Relaxed structures: Pm-3m Ni3Ge(110) on Fm-3m Cu(110)

3 cells of Ni3Ge(110) on 6 of Cu(110), with [1-1-1] along [1-1-1]; the film is strained by +1.3% and +1.3% in the plane and −0.7% along its normal. The learned potential PET-MAD placed the film on the substrate, for up to three pairs of terminations. DFT then relaxed up to 6 Å on each side of the interface, with the rest of the substrate held and the rest of the film rigid, and the same atoms of each slab alone.

The interface (60 Cu, 15 Ge and 45 Ni atoms), relaxed in r2SCAN+rVV10:
120
Lattice="5.0479 3.5694 0 -5.0479 7.1388 0 0 0 38.4" pbc="T T F"
Cu -1.258 1.783 7.426
Cu 1.266 1.783 7.426
Cu -3.782 5.352 7.426
Cu -1.258 5.352 7.426
Cu 1.266 5.352 7.426
Cu -1.258 8.921 7.426
Cu -2.52 3.568 8.561
Cu 0.004 3.568 8.561
Cu 2.528 3.568 8.561
Cu -5.044 7.137 8.561
Cu -2.52 7.137 8.561
Cu 0.004 7.137 8.561
Cu -1.257 1.785 9.858
Cu 1.267 1.785 9.858
Cu -3.781 5.354 9.858
Cu -1.257 5.354 9.858
Cu 1.267 5.354 9.858
Cu -1.257 8.924 9.858
Cu 0.001 0 11.093
Cu -2.523 3.569 11.093
Cu 0.001 3.569 11.093
Cu 2.525 3.569 11.093
Cu -2.523 7.139 11.093
Cu 0.001 7.139 11.093
Cu -1.262 1.785 12.332
Cu 1.262 1.785 12.332
Cu -3.786 5.354 12.332
Cu -1.262 5.354 12.332
Cu 1.262 5.354 12.332
Cu -1.262 8.924 12.332
Cu 0.043 3.554 13.514
Cu -2.489 7.124 13.534
Cu 2.506 3.629 13.648
Cu 2.538 7.099 13.583
Cu 0.016 10.669 13.597
Cu -0.021 7.2 13.653
Cu -1.179 5.26 14.729
Cu 1.349 1.689 14.773
Cu -1.163 1.766 14.818
Cu -3.693 5.312 14.832
Cu -1.286 9.064 14.948
Cu 1.241 5.529 14.975
Cu 0.239 3.458 15.887
Cu -2.287 6.991 15.924
Cu -2.295 3.51 16.164
Cu 2.59 3.92 16.227
Cu -4.827 7.04 16.172
Cu 0.03 7.578 16.338
Cu 1.845 1.644 17.148
Cu -0.661 5.274 17.062
Cu -0.68 1.819 17.407
Cu -3.238 5.357 17.485
Cu 3.709 2.827 17.971
Cu 1.231 6.356 17.954
Cu 0.957 3.582 18.166
Cu -1.625 7.048 18.253
Cu -1.587 3.833 18.697
Cu -4.248 7.356 18.755
Cu 2.736 4.933 19.029
Cu 0.077 8.444 19.051
Ni -2.364 8.546 19.865
Ni -0.157 2.253 19.981
Ni 0.435 4.923 20.015
Ni -2.783 5.892 20.03
Ni 1.58 7.038 20.185
Ni 4.013 3.41 20.299
Ni -0.725 6.813 21.088
Ge 1.764 3.164 21.174
Ge -1.464 4.229 21.245
Ni -4.019 7.737 21.34
Ni 2.759 5.354 21.383
Ge 0.297 8.967 21.394
Ni -1.919 8.535 22.403
Ni -0.189 2.501 22.47
Ni 0.544 4.917 22.476
Ni -2.664 6.036 22.516
Ni 4.024 3.689 22.648
Ni 1.47 7.218 22.565
Ni 1.87 3.116 23.719
Ni -1.474 4.247 23.75
Ge -0.65 6.682 23.698
Ge -3.97 7.851 23.747
Ge 2.729 5.454 23.775
Ni 0.218 9.022 23.782
Ni -1.909 8.434 24.938
Ni -0.208 2.474 24.968
Ni 3.982 3.663 25.031
Ni 0.616 4.878 24.968
Ni -2.724 6.057 24.98
Ni 1.469 7.245 25.002
Ge 1.89 3.086 26.208
Ge -1.476 4.276 26.208
Ni 2.731 5.466 26.208
Ni -0.634 6.656 26.208
Ni -4 7.846 26.208
Ge 0.207 9.035 26.208
Ni -0.214 2.491 27.446
Ni 3.993 3.684 27.447
Ni 0.628 4.873 27.447
Ni -2.737 6.063 27.447
Ni 1.468 7.25 27.446
Ni -1.897 8.44 27.446
Ni 1.89 3.088 28.64
Ni -1.475 4.278 28.64
Ge 2.733 5.467 28.648
Ge -0.632 6.657 28.648
Ge -3.998 7.847 28.648
Ni 0.208 9.037 28.64
Ni -0.207 2.51 29.949
Ni 3.988 3.667 29.949
Ni 0.623 4.857 29.949
Ni -2.742 6.046 29.949
Ni 1.475 7.269 29.949
Ni -1.89 8.459 29.949
Ge 1.891 3.089 31.042
Ge -1.474 4.279 31.042
Ni 2.733 5.469 31.007
Ni -0.633 6.659 31.007
Ni -3.998 7.849 31.007
Ge 0.208 9.038 31.042

The strained slab of Pm-3m Ni3Ge(110) alone (15 Ge and 45 Ni atoms), relaxed in r2SCAN+rVV10:
60
Lattice="5.0479 3.5694 0 -5.0479 7.1388 0 0 0 24" pbc="T T F"
Ni -0.233 2.463 6.586
Ni 3.981 3.684 6.589
Ni 0.621 4.873 6.589
Ni -2.744 6.063 6.588
Ni 1.453 7.222 6.586
Ni -1.917 8.412 6.584
Ge 1.875 3.07 7.564
Ge -1.489 4.262 7.561
Ge 0.192 9.021 7.558
Ni 2.718 5.453 7.701
Ni -0.647 6.644 7.699
Ni -4.016 7.829 7.697
Ni -0.225 2.482 8.936
Ni 3.979 3.665 8.938
Ni 0.611 4.855 8.938
Ni -2.753 6.043 8.936
Ni 1.456 7.243 8.936
Ni -1.911 8.435 8.933
Ni 1.874 3.072 10.107
Ni -1.492 4.26 10.105
Ge 2.716 5.452 10.131
Ge -0.65 6.641 10.131
Ge -4.012 7.83 10.131
Ni 0.191 9.021 10.103
Ni -0.228 2.48 11.365
Ni 3.973 3.66 11.366
Ni 0.609 4.85 11.365
Ni -2.757 6.038 11.366
Ni 1.452 7.239 11.364
Ni -1.91 8.427 11.363
Ge 1.873 3.07 12.582
Ge -1.492 4.26 12.582
Ni 2.714 5.45 12.582
Ni -0.651 6.64 12.582
Ni -4.016 7.829 12.582
Ge 0.191 9.019 12.582
Ni -0.231 2.475 13.819
Ni 3.977 3.667 13.82
Ni 0.612 4.857 13.82
Ni -2.754 6.047 13.82
Ni 1.452 7.234 13.819
Ni -1.913 8.424 13.819
Ni 1.874 3.072 15.013
Ni -1.491 4.262 15.013
Ge 2.716 5.451 15.021
Ge -0.649 6.641 15.021
Ge -4.014 7.831 15.021
Ni 0.191 9.021 15.013
Ni -0.224 2.494 16.323
Ni 3.972 3.651 16.322
Ni 0.606 4.84 16.322
Ni -2.759 6.03 16.322
Ni 1.459 7.253 16.323
Ni -1.906 8.443 16.323
Ge 1.874 3.073 17.416
Ge -1.491 4.263 17.416
Ni 2.716 5.453 17.38
Ni -0.649 6.643 17.38
Ni -4.014 7.832 17.38
Ge 0.192 9.022 17.416

The interface (60 Cu, 15 Ge and 45 Ni atoms), relaxed in r2SCAN+rVV10:
120
Lattice="5.0479 3.5694 0 -5.0479 7.1388 0 0 0 38.4" pbc="T T F"
Cu -1.258 1.783 7.376
Cu 1.266 1.783 7.376
Cu -3.782 5.352 7.376
Cu -1.258 5.352 7.376
Cu 1.266 5.352 7.376
Cu -1.258 8.921 7.376
Cu -2.52 3.568 8.511
Cu 0.004 3.568 8.511
Cu 2.528 3.568 8.511
Cu -5.044 7.137 8.511
Cu -2.52 7.137 8.511
Cu 0.004 7.137 8.511
Cu -1.257 1.785 9.809
Cu 1.267 1.785 9.809
Cu -3.781 5.354 9.809
Cu -1.257 5.354 9.809
Cu 1.267 5.354 9.809
Cu -1.257 8.924 9.809
Cu 0.001 0 11.044
Cu -2.523 3.569 11.044
Cu 0.001 3.569 11.044
Cu 2.525 3.569 11.044
Cu -2.523 7.139 11.044
Cu 0.001 7.139 11.044
Cu -1.262 1.785 12.282
Cu 1.262 1.785 12.282
Cu -3.786 5.354 12.282
Cu -1.262 5.354 12.282
Cu 1.262 5.354 12.282
Cu -1.262 8.924 12.282
Cu -2.526 3.585 13.546
Cu 0.013 3.56 13.535
Cu 2.532 3.568 13.501
Cu -2.517 7.12 13.545
Cu 0.004 7.142 13.508
Cu 5.04 3.575 13.562
Cu 1.281 5.362 14.741
Cu 1.276 1.742 14.777
Cu -1.25 1.827 14.808
Cu -1.246 5.321 14.79
Cu -3.797 5.386 14.817
Cu -1.253 8.913 14.773
Cu 2.559 3.577 15.9
Cu 0.016 7.111 15.937
Cu 0.08 3.559 16.036
Cu -2.477 7.071 16.077
Cu 2.49 7.184 16.081
Cu -0.024 0.053 16.154
Cu 1.342 5.34 17.237
Cu 1.389 1.757 17.254
Cu -1.193 8.866 17.259
Cu -1.237 1.992 17.368
Cu -1.204 5.167 17.353
Cu -3.808 5.435 17.394
Cu 2.734 3.566 18.2
Cu -0.005 7.028 18.259
Cu 0.324 3.449 18.627
Cu -2.359 7.061 18.575
Cu 2.375 7.261 18.74
Cu 0.057 0.456 18.777
Ni 1.96 1.75 19.89
Ni -1.24 2.367 20.063
Ge -0.469 5.16 20.104
Ge -3.848 5.988 20.16
Ge 2.926 3.834 20.417
Ni 0.408 7.39 20.422
Ni -2.414 4.353 21.241
Ni -1.859 6.841 21.189
Ni 0.1 0.765 21.312
Ni 0.715 3.31 21.276
Ni -0.94 9.161 21.346
Ni 1.692 5.612 21.367
Ge -2.991 8.589 22.542
Ge -1.263 2.61 22.57
Ni -0.457 5.083 22.564
Ni -3.814 6.103 22.573
Ni 2.913 3.814 22.693
Ge 0.383 7.376 22.72
Ni 0.002 0.824 23.792
Ni 0.781 3.225 23.782
Ni -2.519 4.387 23.789
Ni 1.643 5.589 23.834
Ni -1.753 6.805 23.771
Ni -0.868 9.17 23.826
Ni -1.289 2.605 25.032
Ni -2.977 8.585 25.025
Ge 2.914 3.81 25.101
Ge -0.459 4.997 25.058
Ge -3.808 6.195 25.061
Ni 0.388 7.38 25.069
Ni -0.031 0.836 26.276
Ni 0.811 3.216 26.276
Ni -2.555 4.405 26.276
Ni 1.652 5.595 26.276
Ni -1.713 6.785 26.276
Ni -0.872 9.165 26.276
Ge -1.291 2.621 27.499
Ni 2.914 3.812 27.527
Ni -0.451 5.001 27.527
Ni -3.816 6.191 27.527
Ge 0.392 7.38 27.499
Ge -2.974 8.57 27.499
Ni -0.03 0.834 28.699
Ni 0.814 3.221 28.699
Ni -2.551 4.411 28.699
Ni 1.653 5.593 28.699
Ni -1.713 6.783 28.699
Ni -0.869 9.171 28.699
Ni -1.29 2.624 29.94
Ni 0.393 7.383 29.94
Ni -2.973 8.573 29.94
Ge 2.918 3.813 30.068
Ge -0.447 5.003 30.068
Ge -3.813 6.193 30.068
Ni -0.022 0.854 31.048
Ni 0.81 3.208 31.048
Ni -2.555 4.397 31.048
Ni 1.66 5.613 31.048
Ni -1.705 6.803 31.048
Ni -0.872 9.157 31.048

The strained slab of Pm-3m Ni3Ge(110) alone (15 Ge and 45 Ni atoms), relaxed in r2SCAN+rVV10:
60
Lattice="5.0479 3.5694 0 -5.0479 7.1388 0 0 0 24" pbc="T T F"
Ni -1.288 2.621 6.593
Ge 2.919 3.811 6.586
Ge -0.447 5.001 6.586
Ge -3.812 6.191 6.586
Ni 0.395 7.381 6.593
Ni -2.971 8.57 6.593
Ni -0.031 0.822 7.667
Ni 0.82 3.231 7.667
Ni -2.545 4.421 7.667
Ni 1.652 5.581 7.667
Ni -1.714 6.771 7.667
Ni -0.862 9.18 7.667
Ge -1.288 2.621 8.962
Ni 2.918 3.811 8.983
Ni -0.447 5.001 8.983
Ni -3.812 6.191 8.983
Ge 0.395 7.38 8.962
Ge -2.97 8.57 8.962
Ni -0.026 0.839 10.172
Ni 0.814 3.213 10.172
Ni -2.551 4.403 10.172
Ni 1.657 5.598 10.172
Ni -1.708 6.788 10.172
Ni -0.868 9.162 10.172
Ni -1.289 2.62 11.408
Ge 2.918 3.81 11.435
Ge -0.447 5 11.435
Ge -3.812 6.189 11.435
Ni 0.394 7.379 11.408
Ni -2.971 8.569 11.408
Ni -0.027 0.835 12.64
Ni 0.814 3.215 12.64
Ni -2.551 4.404 12.64
Ni 1.656 5.594 12.64
Ni -1.71 6.784 12.64
Ni -0.868 9.164 12.64
Ge -1.287 2.62 13.864
Ni 2.918 3.811 13.892
Ni -0.447 5 13.892
Ni -3.813 6.19 13.892
Ge 0.395 7.38 13.864
Ge -2.97 8.569 13.864
Ni -0.026 0.833 15.064
Ni 0.818 3.22 15.064
Ni -2.548 4.41 15.064
Ni 1.656 5.592 15.064
Ni -1.709 6.782 15.064
Ni -0.865 9.169 15.064
Ni -1.286 2.623 16.305
Ni 0.396 7.382 16.305
Ni -2.969 8.572 16.305
Ge 2.922 3.812 16.433
Ge -0.444 5.002 16.433
Ge -3.809 6.192 16.433
Ni -0.019 0.853 17.413
Ni 0.814 3.207 17.413
Ni -2.551 4.396 17.413
Ni 1.664 5.612 17.413
Ni -1.701 6.802 17.413
Ni -0.869 9.156 17.413
